Relaxed point defects in MgZn2Te3 (Cc)

Each is one defect in a periodic cell, named by the atoms that it adds and removes. Nearby atoms may have rearranged, and its site needn't be the most stable one. Unless it was free, the lattice is the bulk crystal's, which may come from another functional.

Bi in place of one Mg atom (BiMg7Te24Zn16, charge -2, atomic moments summing to 0.6 μB), loosely relaxed in r2SCAN+rVV10:
48
Lattice="-6.297 6.5934 7.1425 -6.297 -6.5934 7.1425 8.8901 6.5934 7.1543" pbc="T T T"
Zn 1.646 1.019 3.077
Mg -1.278 -1.157 3.514
Te -2.551 1.185 4.335
Te 1.181 3.204 4.481
Zn -3.139 -3.575 6.964
Mg -2.583 1.112 7.084
Zn 1.402 3.107 7.115
Zn -2.288 5.383 7.108
Zn 5.022 5.476 7.095
Bi -5.439 -5.291 7.681
Te -3.809 -1.229 7.948
Te 7.484 5.423 7.922
Te 0.023 1.065 7.983
Te 3.832 3.327 8.039
Te -3.806 3.425 8.048
Te 0.231 5.264 7.977
Te -2.502 7.593 8.442
Zn -0.049 1.109 10.616
Zn -7.599 -3.196 10.672
Mg -3.77 -1.163 10.709
Zn 3.699 3.261 10.661
Zn -3.787 3.356 10.705
Zn 3.827 7.681 10.706
Zn 0.104 9.871 10.729
Zn -7.516 1.1 10.773
Mg 0.004 5.585 10.755
Te 2.367 1.209 11.509
Te -8.781 -1.051 11.642
Te -1.167 -1.097 11.597
Te -5.018 1.174 11.589
Te -8.957 3.175 11.559
Te -1.304 3.249 11.595
Te 2.647 5.501 11.644
Te -4.993 5.477 11.695
Te -1.198 7.84 11.717
Te 2.596 9.826 11.652
Zn -1.286 3.245 14.254
Zn 2.567 5.474 14.3
Zn 2.566 9.946 14.296
Mg -5.077 1.181 14.371
Zn -4.883 5.52 14.392
Mg -0.994 7.733 14.373
Te -2.386 5.468 15.14
Te -2.432 1.073 15.197
Te 1.167 3.431 15.187
Te -6.236 3.508 15.236
Te 1.569 7.707 15.294
Mg -2.543 5.58 17.89

Bi in place of one Mg atom (BiMg7Te24Zn16, atomic moments summing to 0.6 μB), loosely relaxed in r2SCAN+rVV10:
48
Lattice="-6.297 6.5934 7.1425 -6.297 -6.5934 7.1425 8.8901 6.5934 7.1543" pbc="T T T"
Mg -1.254 -1.099 3.524
Te -2.556 1.204 4.347
Te 1.211 3.191 4.429
Zn 4.889 5.473 7.028
Mg -2.549 1.13 7.104
Zn 1.282 3.191 7.087
Zn -2.393 5.435 7.118
Bi -6.268 -5.549 7.916
Te -3.792 -1.207 7.924
Te 0.055 1.079 8.034
Te 3.73 3.343 8.047
Te -3.819 3.418 8.029
Te 0.081 5.359 7.952
Zn -7.607 -3.201 10.711
Mg -3.784 -1.124 10.678
Zn -7.534 1.126 10.716
Zn 0.087 1.114 10.684
Zn 3.798 3.292 10.71
Zn -3.776 3.359 10.685
Mg 0.042 5.485 10.709
Zn 3.836 7.693 10.683
Zn -3.655 7.705 10.751
Te -5.036 1.201 11.523
Te -1.166 -1.065 11.566
Te -8.754 -1.029 11.644
Te 2.513 1.215 11.626
Te -8.867 3.224 11.596
Te -1.288 3.213 11.573
Te -4.932 5.545 11.597
Te 2.663 5.512 11.595
Te -1.167 7.808 11.602
Te 2.559 9.822 11.58
Zn -8.69 3.335 14.21
Zn -1.356 3.269 14.197
Zn 2.621 5.501 14.218
Zn 2.625 9.796 14.205
Mg -5.042 1.131 14.276
Zn -4.977 5.56 14.251
Mg -1.123 7.734 14.342
Te -2.502 5.454 15.103
Te 1.015 11.676 15.113
Te -2.428 1.084 15.178
Te -6.24 3.449 15.186
Te 1.064 3.616 15.228
Te 1.495 7.655 15.223
Te -9.537 1.1 15.285
Zn -6.235 3.36 17.845
Mg -2.49 5.557 17.868

Bi in place of one Mg atom (BiMg15Te48Zn32, charge +1), relaxed in r2SCAN+rVV10:
96
Lattice="5.0005 0 -14.2909 -15.1871 0 -0.0118 -7.5936 13.1869 -0.0059" pbc="T T T"
Bi -10.182 1.123 -14.277
Te -7.683 5.401 -13.477
Te -0.096 5.433 -13.477
Te -11.434 11.981 -13.476
Te 0.022 1.081 -13.364
Te -3.87 3.41 -13.371
Te -11.376 7.694 -13.365
Te -3.781 7.655 -13.36
Te -15.295 9.997 -13.377
Te -7.709 9.962 -13.374
Te -3.989 11.798 -13.421
Te -7.338 1.081 -13.308
Te -11.607 3.59 -13.327
Zn -0.047 1.09 -10.71
Zn -3.824 3.35 -10.715
Zn -11.432 3.351 -10.657
Mg -7.634 5.475 -10.714
Mg -0.046 5.474 -10.715
Zn -11.423 7.691 -10.714
Zn -3.83 7.678 -10.709
Zn -15.22 9.927 -10.72
Zn -7.63 9.929 -10.717
Mg -3.844 12.046 -10.653
Mg -11.43 12.052 -10.715
Zn -7.599 1.095 -10.647
Te -5.094 1.194 -9.877
Te 2.465 1.19 -9.912
Te -8.923 7.783 -9.906
Te -1.33 7.787 -9.899
Te -8.939 3.2 -9.804
Te -1.341 3.202 -9.801
Te -12.62 5.526 -9.781
Te -5.021 5.506 -9.791
Te -12.741 9.791 -9.804
Te -5.15 9.772 -9.79
Te -16.404 12.104 -9.804
Te -8.812 12.098 -9.796
Mg -12.687 1.129 -7.153
Zn -1.295 3.265 -7.15
Mg -16.489 7.726 -7.155
Mg -8.891 7.722 -7.152
Zn -12.686 9.849 -7.154
Mg -5.11 1.133 -7.124
Zn -8.897 3.259 -7.141
Zn -12.676 5.529 -7.14
Zn -5.092 5.506 -7.145
Zn -5.086 9.834 -7.142
Zn -16.483 12.092 -7.148
Zn -8.888 12.084 -7.149
Te -6.379 11.996 -6.351
Te -13.989 3.41 -6.259
Te -10.179 5.411 -6.336
Te -2.588 5.408 -6.338
Te -13.979 11.999 -6.345
Te -10.076 1.084 -6.225
Te -2.481 1.085 -6.238
Te -6.412 3.404 -6.235
Te -13.877 7.687 -6.222
Te -6.28 7.676 -6.222
Te -17.795 9.991 -6.235
Te -10.204 9.988 -6.24
Zn -10.129 1.088 -3.581
Zn -2.63 1.093 -3.608
Zn -6.365 3.342 -3.595
Zn -13.895 3.406 -3.623
Mg -10.146 5.474 -3.586
Mg -2.559 5.481 -3.591
Zn -13.93 7.704 -3.584
Zn -6.336 7.67 -3.584
Zn -17.727 9.925 -3.59
Zn -10.141 9.922 -3.603
Mg -6.307 11.998 -3.607
Mg -13.96 12.058 -3.595
Te -0.043 1.189 -2.944
Te -7.632 1.189 -2.762
Te -11.431 7.783 -2.767
Te -3.84 7.786 -2.76
Te -11.446 3.194 -2.667
Te -3.868 3.211 -2.671
Te -15.128 5.516 -2.672
Te -7.534 5.508 -2.655
Te -15.25 9.793 -2.664
Te -7.657 9.782 -2.67
Te -18.908 12.101 -2.657
Te -11.331 12.092 -2.67
Mg -7.605 1.128 -0.01
Zn -11.327 3.322 -0.035
Zn -3.888 3.267 -0.041
Zn -7.583 5.514 -0.019
Zn -15.153 5.576 -0.048
Mg -18.982 7.732 -0.023
Mg -11.389 7.716 -0.017
Zn -15.173 9.827 -0.024
Zn -7.551 9.758 -0.045
Zn -18.908 12.023 -0.028
Zn -11.476 12.079 -0.046

Bi in place of one Mg atom (BiMg15Te48Zn32, charge +2, atomic moments summing to 0.6 μB), relaxed in r2SCAN+rVV10:
96
Lattice="5.0005 0 -14.2909 -15.1871 0 -0.0118 -7.5936 13.1869 -0.0059" pbc="T T T"
Bi -10.174 1.122 -14.262
Te -7.667 5.402 -13.465
Te -0.085 5.419 -13.459
Te -11.446 11.988 -13.473
Te 0.022 1.085 -13.353
Te -3.872 3.397 -13.361
Te -11.37 7.68 -13.361
Te -3.783 7.667 -13.353
Te -15.285 9.988 -13.37
Te -7.702 9.98 -13.364
Te -3.971 11.83 -13.426
Te -7.365 1.079 -13.299
Te -11.587 3.556 -13.338
Zn -0.054 1.085 -10.702
Zn -3.833 3.35 -10.705
Mg -7.628 5.483 -10.701
Mg -0.062 5.462 -10.694
Zn -11.421 7.684 -10.708
Zn -3.83 7.676 -10.7
Zn -15.214 9.916 -10.713
Zn -7.644 9.932 -10.707
Mg -11.432 12.043 -10.709
Zn -7.637 1.089 -10.608
Zn -11.43 3.339 -10.636
Mg -3.846 12.05 -10.616
Te -5.112 1.188 -9.898
Te 2.458 1.189 -9.904
Te -8.926 7.783 -9.901
Te -1.333 7.785 -9.896
Te -8.942 3.209 -9.797
Te -1.353 3.187 -9.787
Te -12.625 5.514 -9.79
Te -5.018 5.505 -9.783
Te -12.739 9.783 -9.802
Te -5.161 9.774 -9.793
Te -16.406 12.085 -9.796
Te -8.818 12.1 -9.786
Zn -12.685 9.845 -7.153
Mg -12.68 1.127 -7.143
Mg -5.111 1.127 -7.122
Zn -8.894 3.256 -7.13
Zn -1.301 3.268 -7.137
Zn -12.675 5.51 -7.134
Zn -5.094 5.498 -7.137
Mg -16.493 7.724 -7.15
Mg -8.894 7.719 -7.144
Zn -5.088 9.84 -7.134
Zn -16.479 12.083 -7.137
Zn -8.89 12.081 -7.142
Te -10.179 5.404 -6.334
Te -2.591 5.408 -6.336
Te -13.976 11.993 -6.345
Te -6.384 12.005 -6.344
Te -10.071 1.078 -6.229
Te -2.469 1.084 -6.221
Te -13.999 3.391 -6.239
Te -6.41 3.397 -6.23
Te -13.875 7.677 -6.239
Te -6.279 7.675 -6.228
Te -17.798 9.99 -6.234
Te -10.204 9.987 -6.24
Zn -10.116 1.082 -3.59
Zn -2.653 1.089 -3.595
Zn -6.372 3.339 -3.589
Zn -13.882 3.428 -3.607
Mg -10.138 5.48 -3.585
Mg -2.56 5.486 -3.594
Zn -13.921 7.712 -3.609
Zn -6.329 7.661 -3.597
Zn -17.725 9.92 -3.594
Zn -10.143 9.916 -3.609
Mg -6.306 11.976 -3.604
Mg -13.962 12.056 -3.596
Te -0.052 1.192 -2.891
Te -7.628 1.186 -2.759
Te -11.433 7.784 -2.767
Te -3.84 7.787 -2.76
Te -11.436 3.186 -2.67
Te -3.868 3.214 -2.672
Te -15.127 5.527 -2.674
Te -15.247 9.789 -2.668
Te -7.66 9.771 -2.672
Te -18.907 12.103 -2.668
Te -11.33 12.085 -2.665
Te -7.527 5.508 -2.648
Zn -11.323 3.334 -0.052
Zn -3.903 3.255 -0.053
Zn -15.116 5.587 -0.059
Zn -7.522 9.745 -0.056
Zn -18.918 11.999 -0.057
Zn -11.491 12.099 -0.053
Mg -7.598 1.124 -0.014
Zn -7.589 5.509 -0.014
Mg -18.978 7.719 -0.03
Mg -11.39 7.727 -0.022
Zn -15.178 9.835 -0.034

Bi in place of one Mg atom (BiMg7Te24Zn16, charge +2, atomic moments summing to 0.6 μB), relaxed in HSE06:
48
Lattice="-6.297 6.5934 7.1425 -6.297 -6.5934 7.1425 8.8901 6.5934 7.1543" pbc="T T T"
Mg -1.244 -1.126 3.654
Zn -1.242 3.319 3.655
Te -2.546 1.173 4.378
Te 1.247 3.219 4.486
Zn -6.211 -1.031 7.072
Mg -2.473 1.122 7.132
Zn -6.212 3.168 7.067
Zn 1.292 3.251 7.143
Zn -2.449 5.401 7.093
Zn 4.995 5.499 7.1
Bi -6.289 -5.482 7.172
Te -3.765 -1.179 7.957
Te 0.024 5.412 7.95
Te 0.126 1.078 8.07
Te -3.791 3.371 8.055
Te 3.787 3.357 8.056
Mg -3.754 -1.118 10.706
Zn -7.507 1.086 10.7
Zn -0.066 1.092 10.7
Zn -3.761 3.328 10.709
Zn 3.885 3.41 10.696
Mg 0.037 5.472 10.69
Zn 3.848 7.688 10.704
Zn -3.761 7.686 10.815
Te 2.539 1.178 11.423
Te -5.027 1.178 11.522
Te -1.234 7.77 11.515
Te -8.733 -1.073 11.609
Te -1.149 -1.107 11.626
Te -8.849 3.18 11.603
Te -1.269 3.228 11.611
Te -4.935 5.495 11.636
Te 2.643 5.516 11.611
Te 2.523 9.785 11.607
Zn -8.741 3.332 14.232
Zn -1.307 3.252 14.234
Mg -5.001 1.12 14.261
Zn -4.999 5.494 14.285
Mg -1.196 7.713 14.253
Te -2.491 5.433 15.103
Te -2.398 1.082 15.207
Te -6.286 3.378 15.191
Te 1.202 3.535 15.243
Te 1.399 7.666 15.206
Te 1.222 11.837 15.151
Te -9.802 1.077 15.258
Zn -6.263 3.328 17.834
Mg -2.422 5.388 17.838

Bi in place of one Mg atom (BiMg7Te24Zn16, atomic moments summing to 0.6 μB), relaxed in HSE06:
48
Lattice="-6.297 6.5934 7.1425 -6.297 -6.5934 7.1425 8.8901 6.5934 7.1543" pbc="T T T"
Mg -1.259 -1.101 3.534
Te -2.554 1.197 4.35
Te 1.221 3.203 4.431
Zn 4.897 5.474 7.028
Mg -2.549 1.128 7.099
Zn 1.286 3.195 7.093
Zn -2.402 5.441 7.112
Bi -6.266 -5.551 7.878
Te -3.787 -1.196 7.93
Te 0.042 1.081 8.033
Te 3.746 3.342 8.047
Te -3.811 3.409 8.028
Te 7.33 5.113 7.983
Te 0.077 5.367 7.954
Zn -7.6 -3.205 10.717
Mg -3.783 -1.121 10.677
Zn -7.531 1.128 10.721
Zn 0.091 1.116 10.69
Zn 3.795 3.28 10.715
Zn -3.773 3.355 10.688
Mg 0.045 5.486 10.704
Zn 3.834 7.695 10.686
Zn -3.659 7.707 10.754
Te -5.029 1.191 11.527
Te -1.173 -1.064 11.559
Te -8.764 -1.033 11.632
Te -8.866 3.232 11.594
Te -1.28 3.223 11.567
Te -4.942 5.544 11.592
Te 2.658 5.506 11.595
Te -1.166 7.796 11.6
Te 2.562 9.835 11.579
Te 2.512 1.203 11.651
Zn -8.692 3.336 14.213
Zn -1.353 3.272 14.194
Zn 2.622 5.499 14.224
Zn 2.623 9.804 14.211
Mg -5.04 1.128 14.272
Zn -4.983 5.557 14.252
Mg -1.124 7.73 14.334
Te -2.499 5.456 15.105
Te -2.436 1.086 15.176
Te -6.237 3.437 15.185
Te 1.081 3.584 15.226
Te 1.484 7.658 15.226
Te -9.572 1.103 15.282
Zn -6.239 3.357 17.844
Mg -2.495 5.567 17.865

Bi in place of one Mg atom (BiMg7Te24Zn16, charge -1), relaxed in HSE06:
48
Lattice="-6.297 6.5934 7.1425 -6.297 -6.5934 7.1425 8.8901 6.5934 7.1543" pbc="T T T"
Mg -1.327 -1.184 3.498
Zn -1.385 3.318 3.646
Te -2.592 1.123 4.414
Te 1.164 3.189 4.478
Zn -5.678 -2.115 6.721
Bi -5.994 -4.77 7.024
Mg -2.602 1.206 7.14
Zn 1.296 3.202 7.134
Zn -2.488 5.442 7.207
Zn 5.098 5.434 7.168
Te 3.804 3.285 7.943
Te -3.637 -1.171 8.023
Te 0 1.102 8.047
Te 0.025 5.338 8.014
Te 7.538 5.447 7.954
Te -3.909 3.421 8.096
Zn -7.597 1.116 10.63
Zn 3.84 3.338 10.567
Zn -0.078 1.076 10.698
Zn -3.805 3.33 10.741
Zn 3.806 7.721 10.725
Mg -3.815 -1.137 10.758
Mg 0.008 5.436 10.763
Zn -3.728 7.677 10.838
Zn 0.059 9.918 10.751
Te 2.496 1.172 11.291
Te 2.652 5.481 11.534
Te -1.197 -1.113 11.642
Te -5.092 1.17 11.565
Te -5.013 5.513 11.643
Te -1.207 7.756 11.626
Te -8.777 -1.045 11.723
Te -8.899 3.181 11.668
Te -1.322 3.195 11.673
Te 2.518 9.79 11.725
Mg -5.043 1.054 14.298
Zn -1.395 3.203 14.337
Zn -8.597 3.316 14.328
Zn -5.018 5.57 14.293
Mg -0.996 7.653 14.382
Zn 2.386 9.819 14.448
Te -2.541 5.464 15.126
Te -2.47 0.997 15.224
Te -6.146 3.389 15.242
Te 1.578 7.486 15.214
Te -9.63 1.126 15.369
Te 0.924 3.79 15.389
Mg -2.463 5.4 17.884

Bi in place of one Mg atom (BiMg7Te24Zn16, charge -2, atomic moments summing to 0.6 μB), loosely relaxed in HSE06:
48
Lattice="-6.297 6.5934 7.1425 -6.297 -6.5934 7.1425 8.8901 6.5934 7.1543" pbc="T T T"
Zn 1.651 1.019 3.084
Mg -1.287 -1.159 3.507
Te -2.545 1.177 4.337
Te 1.18 3.216 4.471
Zn -3.136 -3.573 6.968
Mg -2.587 1.104 7.074
Zn 1.391 3.117 7.117
Zn -2.299 5.377 7.114
Zn 5.057 5.479 7.096
Bi -5.448 -5.267 7.69
Te 7.53 5.471 7.926
Te -3.812 -1.227 7.951
Te 0.007 1.06 7.983
Te 3.839 3.33 8.029
Te -3.808 3.407 8.044
Te 0.219 5.287 7.987
Te -2.505 7.59 8.456
Zn -0.033 1.108 10.63
Zn -7.606 -3.196 10.663
Mg -3.764 -1.156 10.707
Zn 3.691 3.243 10.665
Zn -3.779 3.355 10.703
Zn 3.825 7.689 10.708
Zn 0.104 9.866 10.718
Zn -7.521 1.099 10.785
Mg 0.01 5.587 10.757
Te -8.796 -1.055 11.647
Te -1.164 -1.102 11.59
Te -5.015 1.171 11.593
Te 2.376 1.194 11.564
Te -8.961 3.183 11.562
Te -1.292 3.256 11.594
Te 2.651 5.495 11.637
Te -5.011 5.468 11.686
Te -1.213 7.832 11.688
Te 2.603 9.843 11.652
Zn -1.269 3.248 14.255
Zn 2.559 5.467 14.301
Mg -0.989 7.731 14.349
Zn 2.556 9.957 14.3
Mg -5.076 1.185 14.37
Zn -4.902 5.508 14.388
Te -2.39 5.473 15.133
Te -2.433 1.07 15.193
Te 1.203 3.39 15.176
Te -6.269 3.488 15.228
Te 1.566 7.706 15.304
Mg -2.547 5.589 17.888

Bi in place of one Mg atom (BiMg7Te24Zn16, charge -3), loosely relaxed in HSE06:
48
Lattice="-6.297 6.5934 7.1425 -6.297 -6.5934 7.1425 8.8901 6.5934 7.1543" pbc="T T T"
Zn 1.631 0.996 2.915
Mg -1.309 -1.168 3.514
Te -2.541 1.184 4.351
Te 1.161 3.154 4.387
Zn -3.508 -3.707 6.961
Mg -2.612 1.082 7.091
Zn 1.316 3.146 7.055
Zn 4.993 5.483 7.108
Zn -6.34 3.356 7.194
Zn -2.598 5.625 7.215
Te -3.849 -1.26 7.917
Te 0.107 5.294 7.896
Te 7.454 5.433 7.936
Te -0.015 1.073 7.989
Te 3.761 3.331 8.017
Te -3.809 3.398 8.075
Te -2.352 7.796 8.72
Zn -7.631 -3.183 10.58
Zn -0.076 1.148 10.644
Mg -3.778 -1.198 10.666
Zn 3.738 3.255 10.674
Zn -3.793 3.355 10.727
Mg 0.043 5.573 10.669
Zn 3.829 7.696 10.72
Zn -7.5 1.097 10.799
Te -1.182 -1.091 11.587
Te -4.986 1.146 11.611
Te 2.349 1.234 11.569
Te -8.935 3.171 11.607
Te -1.302 3.302 11.623
Te 2.661 5.49 11.638
Te -8.752 -1.048 11.68
Te -5.014 5.502 11.66
Te -0.985 7.86 11.743
Te 2.694 9.898 11.691
Zn -1.211 3.318 14.321
Zn 2.492 5.396 14.323
Mg -5.085 1.175 14.39
Zn -4.876 5.562 14.354
Mg -0.981 7.783 14.404
Bi -11.396 0.747 14.55
Te 1.262 3.233 15.118
Te -2.44 1.108 15.199
Te -6.179 3.53 15.24
Te -2.388 5.536 15.156
Te 1.571 7.68 15.324
Zn -6.076 3.353 17.864
Mg -2.485 5.664 17.927

Bi in place of one Mg atom (BiMg7Te24Zn16, charge +3), relaxed in HSE06:
48
Lattice="-6.297 6.5934 7.1425 -6.297 -6.5934 7.1425 8.8901 6.5934 7.1543" pbc="T T T"
Mg -1.233 -1.121 3.702
Zn -1.224 3.306 3.703
Te -2.542 1.172 4.399
Te 1.258 3.238 4.517
Zn -2.455 -3.225 7.079
Zn -6.164 -0.985 7.057
Zn -6.167 3.129 7.05
Zn -2.463 5.367 7.074
Zn 4.988 5.509 7.118
Bi -6.311 -5.475 7.204
Mg -2.426 1.129 7.157
Zn 1.288 3.275 7.169
Te -3.749 -1.153 7.984
Te -0.005 5.44 7.954
Te 0.178 1.082 8.127
Te -3.779 3.354 8.079
Te 3.789 3.356 8.086
Mg -3.751 -1.103 10.73
Zn -7.497 1.085 10.718
Zn -0.111 1.09 10.744
Zn -3.76 3.323 10.734
Zn 3.896 3.445 10.72
Mg 0.029 5.469 10.686
Zn 3.858 7.69 10.717
Zn -3.797 7.687 10.855
Te -5.029 1.182 11.536
Te 2.532 1.185 11.483
Te -1.257 7.768 11.474
Te -8.731 -1.077 11.593
Te -8.845 3.177 11.598
Te -1.271 3.243 11.637
Te 2.63 5.533 11.613
Te 2.511 9.773 11.608
Te -1.15 -1.123 11.653
Te -4.932 5.486 11.663
Mg -1.235 7.716 14.215
Mg -4.99 1.125 14.267
Zn -1.314 3.253 14.251
Zn -5.003 5.479 14.308
Te -2.489 5.439 15.129
Te -2.39 1.086 15.229
Te -6.313 3.359 15.198
Te 1.256 3.54 15.249
Te 1.35 7.668 15.217
Te 1.27 11.84 15.159
Te -9.868 1.08 15.25
Zn -6.272 3.327 17.834
Mg -2.42 5.364 17.857

Fe in place of one Zn atom (FeMg8Te24Zn15, atomic moments summing to 3.6 μB), relaxed in r2SCAN+rVV10:
48
Lattice="-6.297 6.5934 7.1425 -6.297 -6.5934 7.1425 8.8901 6.5934 7.1543" pbc="T T T"
Mg -1.256 -1.13 3.579
Te -2.534 1.191 4.389
Te 1.234 3.181 4.505
Zn -6.284 -1.081 7.135
Mg -2.499 1.131 7.149
Zn -6.295 3.252 7.145
Zn -2.493 5.504 7.148
Mg -6.308 -5.458 7.154
Zn 1.304 3.251 7.16
Zn 5.098 5.501 7.152
Te -3.78 -1.186 7.958
Te 0.012 5.41 7.965
Te 7.6 5.405 7.974
Te 0.116 1.081 8.075
Te -3.808 3.398 8.065
Te 3.789 3.395 8.074
Fe -7.537 -3.249 10.699
Mg -3.762 -1.133 10.717
Zn -7.544 1.106 10.723
Zn 0.047 1.088 10.721
Zn -3.75 3.34 10.721
Zn 3.836 3.339 10.732
Mg 0.044 5.473 10.72
Zn -3.738 7.685 10.718
Zn 3.841 7.693 10.724
Te -5.036 1.189 11.535
Te -1.24 7.785 11.541
Te -8.729 -1.076 11.632
Te -1.146 -1.085 11.646
Te 2.548 1.188 11.55
Te -8.862 3.203 11.635
Te -1.258 3.201 11.627
Te -4.935 5.511 11.643
Te 2.661 5.517 11.644
Te 2.532 9.799 11.644
Mg -5 1.131 14.291
Zn -1.213 3.25 14.28
Zn -8.792 3.251 14.286
Zn -4.994 5.504 14.289
Mg -1.203 7.723 14.298
Te -2.49 5.408 15.108
Te -9.981 1.084 15.207
Te -2.388 1.081 15.219
Te -6.305 3.396 15.208
Te 1.269 3.42 15.203
Te 1.411 7.678 15.226
Zn -6.253 3.342 17.864
Mg -2.454 5.472 17.867

Fe in place of one Zn atom (FeMg8Te24Zn15, charge +2, atomic moments summing to 3.6 μB), relaxed in r2SCAN+rVV10:
48
Lattice="-6.297 6.5934 7.1425 -6.297 -6.5934 7.1425 8.8901 6.5934 7.1543" pbc="T T T"
Mg -1.235 -1.134 3.565
Te -2.518 1.198 4.346
Te 1.263 3.191 4.498
Mg -2.496 1.154 7.117
Zn -6.28 3.279 7.132
Mg -6.314 -5.483 7.163
Zn 1.283 3.243 7.164
Zn -2.477 5.494 7.181
Zn 5.067 5.486 7.156
Te -3.803 -1.216 7.908
Te 0.034 5.41 7.97
Te 7.579 5.387 7.96
Te 0.111 1.075 8.081
Te -3.8 3.396 8.062
Te 3.778 3.388 8.085
Mg -3.771 -1.125 10.726
Zn 0.035 1.076 10.735
Zn 3.843 3.286 10.736
Zn -3.744 3.351 10.722
Mg 0.023 5.472 10.735
Zn -3.739 7.676 10.734
Zn 3.86 7.743 10.719
Zn -7.518 -3.226 10.774
Zn -7.527 1.079 10.771
Te -5.022 1.201 11.525
Te -1.235 7.787 11.545
Te -1.152 -1.09 11.644
Te 2.537 1.181 11.558
Te -8.847 3.192 11.611
Te -1.251 3.193 11.634
Te -4.919 5.508 11.645
Te 2.523 9.798 11.64
Te -8.722 -1.079 11.659
Te 2.694 5.517 11.658
Mg -5.015 1.148 14.294
Zn -8.784 3.176 14.266
Zn -1.257 3.265 14.279
Zn -5.002 5.509 14.291
Fe 2.605 5.498 14.275
Mg -1.221 7.715 14.305
Te -2.496 5.408 15.125
Te -9.985 1.063 15.223
Te -2.379 1.082 15.218
Te -6.319 3.415 15.212
Te 1.289 3.453 15.213
Te 1.453 7.64 15.219
Zn -6.27 3.342 17.872
Mg -2.458 5.472 17.889

Fe in place of one Zn atom (FeMg8Te24Zn15, charge +4, atomic moments summing to 3.6 μB), relaxed in r2SCAN+rVV10:
48
Lattice="-6.297 6.5934 7.1425 -6.297 -6.5934 7.1425 8.8901 6.5934 7.1543" pbc="T T T"
Mg -1.242 -1.139 3.581
Te -2.511 1.197 4.348
Te 1.262 3.185 4.505
Mg -2.51 1.133 7.126
Zn -6.274 3.291 7.134
Mg -6.328 -5.484 7.177
Zn 1.281 3.242 7.177
Zn -2.478 5.487 7.16
Zn 5.065 5.48 7.183
Te -3.818 -1.234 7.925
Te 0.03 5.41 7.941
Te 7.585 5.376 7.96
Te 0.116 1.073 8.078
Te -3.796 3.395 8.05
Te 3.773 3.392 8.096
Zn 0.03 1.078 10.746
Zn 3.842 3.282 10.746
Zn -3.747 3.351 10.716
Mg 0.02 5.477 10.713
Zn -3.746 7.675 10.735
Zn 3.868 7.749 10.726
Zn -7.516 -3.229 10.775
Mg -3.761 -1.124 10.754
Zn -7.52 1.079 10.773
Te -5.019 1.209 11.525
Te -1.239 7.797 11.527
Te -8.723 -1.078 11.633
Te 2.535 1.19 11.554
Te -8.849 3.186 11.617
Te -1.255 3.194 11.617
Te -4.908 5.505 11.639
Te 2.526 9.79 11.632
Te -1.128 -1.089 11.664
Te 2.694 5.518 11.665
Mg -5.007 1.154 14.303
Zn -8.788 3.169 14.276
Zn -1.26 3.267 14.261
Zn -5.008 5.51 14.304
Fe 2.606 5.501 14.274
Mg -1.222 7.724 14.298
Te -2.495 5.407 15.104
Te -9.982 1.054 15.212
Te -2.359 1.085 15.22
Te -6.322 3.424 15.207
Te 1.28 3.464 15.209
Te 1.464 7.648 15.21
Zn -6.271 3.347 17.879
Mg -2.474 5.474 17.884

Fe in place of one Zn atom (FeMg8Te24Zn15, charge -2, atomic moments summing to 2.2 μB), relaxed in r2SCAN+rVV10:
48
Lattice="-6.297 6.5934 7.1425 -6.297 -6.5934 7.1425 8.8901 6.5934 7.1543" pbc="T T T"
Mg -1.252 -1.11 3.579
Fe -1.353 3.291 3.642
Te -2.531 1.162 4.388
Te 1.089 3.224 4.437
Zn 1.332 3.261 7.037
Mg -2.509 1.109 7.118
Zn -6.29 3.242 7.14
Zn 5.1 5.508 7.149
Zn -2.515 5.553 7.08
Zn -2.536 -3.312 7.175
Te 0.003 5.402 7.947
Te -3.825 -1.166 7.995
Te -3.792 3.402 8.049
Te 7.614 5.418 7.955
Te 0.114 1.1 8.055
Te 3.803 3.387 8.066
Zn 0.056 1.091 10.698
Zn -3.75 3.34 10.709
Zn 3.841 3.345 10.73
Mg 0.035 5.466 10.693
Zn 3.887 7.648 10.73
Mg -3.79 -1.179 10.76
Zn -7.587 1.086 10.759
Zn -3.767 7.799 10.788
Te -5.038 1.189 11.531
Te 2.556 1.18 11.538
Te -1.212 7.787 11.541
Te -8.693 -1.127 11.61
Te -1.134 -1.089 11.634
Te -1.256 3.197 11.628
Te -4.922 5.525 11.633
Te 2.626 5.503 11.629
Te 2.568 9.798 11.63
Te -8.863 3.234 11.657
Mg -4.992 1.117 14.286
Mg 2.571 1.195 14.313
Zn -1.073 3.267 14.302
Zn 2.532 5.415 14.296
Zn -4.996 5.511 14.284
Mg -1.172 7.713 14.303
Te -2.485 5.401 15.097
Te -9.998 1.1 15.247
Te -2.376 1.106 15.198
Te -6.309 3.392 15.201
Te 1.431 7.665 15.239
Te 1.309 3.381 15.369
Zn -6.208 3.342 17.861
Mg -2.395 5.48 17.867

Fe in place of one Zn atom (FeMg8Te24Zn15, charge -1, atomic moments summing to 2.8 μB), relaxed in r2SCAN+rVV10:
48
Lattice="-6.297 6.5934 7.1425 -6.297 -6.5934 7.1425 8.8901 6.5934 7.1543" pbc="T T T"
Mg -1.275 -1.102 3.59
Te -2.526 1.209 4.377
Te 1.21 3.199 4.489
Mg -2.509 1.125 7.112
Zn -6.294 3.249 7.14
Zn 1.313 3.261 7.11
Zn -2.516 5.528 7.104
Zn 5.1 5.508 7.155
Te -3.792 -1.176 7.972
Te -0.002 5.405 7.96
Te 7.607 5.408 7.974
Te 0.109 1.091 8.065
Te -3.805 3.398 8.06
Te 3.793 3.392 8.075
Fe -7.538 -3.245 10.713
Mg -3.769 -1.154 10.734
Zn -7.567 1.08 10.737
Zn 0.052 1.097 10.71
Zn -3.761 3.339 10.717
Zn 3.837 3.337 10.733
Mg 0.047 5.46 10.709
Zn -3.752 7.729 10.745
Zn 3.882 7.673 10.75
Te -5.041 1.187 11.537
Te 2.553 1.179 11.541
Te -1.23 7.773 11.542
Te -8.718 -1.098 11.628
Te -1.139 -1.079 11.644
Te -8.859 3.208 11.64
Te -1.266 3.199 11.626
Te -4.939 5.514 11.64
Te 2.649 5.506 11.646
Te 2.539 9.797 11.635
Mg -4.999 1.12 14.294
Mg 2.577 1.159 14.306
Zn -8.808 3.263 14.297
Zn -1.158 3.258 14.288
Zn -4.996 5.508 14.288
Zn 2.58 5.462 14.298
Mg -1.193 7.717 14.303
Te -2.492 5.404 15.106
Te -9.988 1.094 15.226
Te -2.386 1.093 15.222
Te -6.307 3.393 15.208
Te 1.282 3.396 15.242
Te 1.419 7.672 15.227
Zn -6.248 3.34 17.868
Mg -2.421 5.47 17.873
